Relaxed structures: Tl(0001) on Sr-ended SrSnO3(010) (orthorhombic perovskite structure)

The metal film is strained to fit the substrate, and the learned potential PET-MAD placed it. DFT then relaxed the substrate's upper half and the film's two nearest planes, with the rest of the film rigid.

The strained film alone (40 Tl atoms), relaxed in r2SCAN+rVV10:
40
Lattice="0 5.7132 0 -17.1096 0 0 0 0 37.1665" pbc="T T F"
Tl -15.371 2.774 22.858
Tl -1.671 2.779 22.878
Tl -10.215 5.626 22.859
Tl -6.819 5.634 22.877
Tl -8.518 2.758 23.209
Tl -17.07 5.603 23.218
Tl -11.935 2.779 23.269
Tl -5.099 2.79 23.26
Tl -13.65 5.64 23.267
Tl -3.385 5.648 23.26
Tl -17.048 2.128 25.848
Tl -8.49 4.984 25.855
Tl -13.685 2.123 25.996
Tl -10.195 2.102 26.025
Tl -6.786 2.103 26.024
Tl -3.301 2.125 25.989
Tl -15.344 4.957 26.022
Tl -11.852 4.981 25.988
Tl -5.124 4.981 25.995
Tl -1.642 4.96 26.023
Tl -17.024 0.156 28.77
Tl -13.602 0.156 28.77
Tl -10.18 0.156 28.77
Tl -6.758 0.156 28.77
Tl -3.336 0.156 28.77
Tl -15.313 3.013 28.77
Tl -11.891 3.013 28.77
Tl -8.469 3.013 28.77
Tl -5.047 3.013 28.77
Tl -1.625 3.013 28.77
Tl -17.024 2.061 31.529
Tl -13.602 2.061 31.529
Tl -10.18 2.061 31.529
Tl -6.758 2.061 31.529
Tl -3.336 2.061 31.529
Tl -15.313 4.917 31.529
Tl -11.891 4.917 31.529
Tl -8.469 4.917 31.529
Tl -5.047 4.917 31.529
Tl -1.625 4.917 31.529

The substrate's slab alone (72 O, 24 Sn and 24 Sr atoms), relaxed in r2SCAN+rVV10:
120
Lattice="0 5.7132 0 -17.1096 0 0 0 0 37.1665" pbc="T T F"
O -15.458 1.223 5.5
O -9.755 1.223 5.5
O -4.052 1.223 5.5
O -15.909 4.08 5.502
O -10.206 4.08 5.502
O -4.503 4.08 5.502
Sn -17.059 0.02 5.772
Sn -11.355 0.02 5.772
Sn -5.652 0.02 5.772
Sn -14.309 2.876 5.772
Sn -8.606 2.876 5.772
Sn -2.902 2.876 5.772
O -12.706 1.556 5.961
O -7.003 1.556 5.961
O -1.3 1.556 5.961
O -12.959 4.413 5.962
O -7.255 4.413 5.962
O -1.552 4.413 5.962
Sr -14.216 0.133 7.699
Sr -8.513 0.133 7.699
Sr -2.81 0.133 7.699
Sr -11.449 2.99 7.7
Sr -5.745 2.99 7.7
Sr -0.042 2.99 7.7
O -14.619 2.801 7.757
O -8.916 2.801 7.757
O -3.213 2.801 7.757
O -16.749 5.659 7.757
O -11.046 5.659 7.757
O -5.343 5.659 7.757
O -12.646 1.611 9.466
O -6.943 1.611 9.466
O -1.24 1.611 9.466
O -13.02 4.468 9.465
O -7.317 4.468 9.465
O -1.613 4.468 9.465
Sn -14.254 2.853 9.778
Sn -8.551 2.853 9.778
Sn -2.848 2.853 9.778
Sn -11.411 5.71 9.778
Sn -5.708 5.71 9.778
Sn -0.005 5.71 9.778
O -15.494 1.237 10.038
O -9.791 1.237 10.038
O -4.088 1.237 10.038
O -15.875 4.093 10.038
O -10.172 4.093 10.038
O -4.469 4.093 10.038
O -11.791 0.074 11.784
O -6.088 0.074 11.784
O -0.384 0.074 11.784
Sr -17.078 2.703 11.784
Sr -11.375 2.703 11.784
Sr -5.672 2.703 11.784
O -13.874 2.931 11.784
O -8.171 2.931 11.784
O -2.467 2.931 11.784
Sr -14.289 5.56 11.784
Sr -8.586 5.56 11.784
Sr -2.883 5.56 11.784
O -15.496 1.242 13.518
O -9.793 1.242 13.518
O -4.09 1.242 13.518
O -15.871 4.099 13.518
O -10.168 4.099 13.518
O -4.465 4.099 13.518
Sn -11.409 0 13.804
Sn -5.705 0 13.804
Sn -0.002 0 13.804
Sn -14.256 2.857 13.804
Sn -8.553 2.857 13.804
Sn -2.85 2.857 13.804
O -12.642 1.616 14.075
O -6.939 1.616 14.075
O -1.236 1.616 14.075
O -13.022 4.473 14.075
O -7.319 4.473 14.075
O -1.616 4.473 14.075
Sr -14.235 0.158 15.802
Sr -8.532 0.158 15.802
Sr -2.829 0.158 15.802
O -14.62 2.777 15.823
O -8.917 2.777 15.823
O -3.214 2.777 15.823
Sr -11.43 3.015 15.802
Sr -5.727 3.015 15.802
Sr -0.024 3.015 15.802
O -16.748 5.634 15.823
O -11.045 5.634 15.823
O -5.342 5.634 15.823
O -12.588 1.662 17.58
O -6.885 1.662 17.58
O -1.182 1.662 17.58
O -13.077 4.518 17.58
O -7.374 4.518 17.58
O -1.67 4.518 17.58
Sn -14.268 2.842 17.861
Sn -8.564 2.842 17.861
Sn -2.861 2.842 17.861
Sn -17.101 5.699 17.861
Sn -11.397 5.699 17.861
Sn -5.694 5.699 17.861
O -15.424 1.161 18.068
O -9.721 1.161 18.068
O -4.018 1.161 18.068
O -15.944 4.017 18.068
O -10.241 4.017 18.068
O -4.537 4.017 18.068
Sr -11.496 2.662 19.706
Sr -5.793 2.662 19.706
Sr -0.09 2.662 19.706
Sr -14.169 5.519 19.706
Sr -8.466 5.519 19.706
Sr -2.763 5.519 19.706
O -11.701 0.094 19.871
O -5.998 0.094 19.871
O -0.295 0.094 19.871
O -13.964 2.951 19.871
O -8.261 2.951 19.871
O -2.558 2.951 19.871

The strained film alone (40 Tl atoms), relaxed in r2SCAN+rVV10:
40
Lattice="0 5.7132 0 -17.1096 0 0 0 0 37.1665" pbc="T T F"
Tl -16.92 0.134 22.001
Tl -13.498 0.134 22.001
Tl -10.076 0.134 22.001
Tl -6.654 0.134 22.001
Tl -3.232 0.134 22.001
Tl -15.209 2.991 22.001
Tl -11.787 2.991 22.001
Tl -8.365 2.991 22.001
Tl -4.943 2.991 22.001
Tl -1.522 2.991 22.001
Tl -16.922 2.073 24.869
Tl -13.5 2.073 24.869
Tl -10.078 2.073 24.869
Tl -6.656 2.073 24.869
Tl -3.234 2.073 24.869
Tl -15.211 4.93 24.869
Tl -11.789 4.93 24.869
Tl -8.367 4.93 24.869
Tl -4.945 4.93 24.869
Tl -1.523 4.93 24.869
Tl -16.92 0.124 27.683
Tl -13.498 0.124 27.683
Tl -10.076 0.124 27.683
Tl -6.654 0.124 27.683
Tl -3.232 0.124 27.683
Tl -15.209 2.981 27.683
Tl -11.787 2.981 27.683
Tl -8.365 2.981 27.683
Tl -4.943 2.981 27.683
Tl -1.521 2.981 27.683
Tl -16.92 2.029 30.441
Tl -13.498 2.029 30.441
Tl -10.076 2.029 30.441
Tl -6.654 2.029 30.441
Tl -3.232 2.029 30.441
Tl -15.209 4.885 30.441
Tl -11.787 4.885 30.441
Tl -8.365 4.885 30.441
Tl -4.943 4.885 30.441
Tl -1.521 4.885 30.441
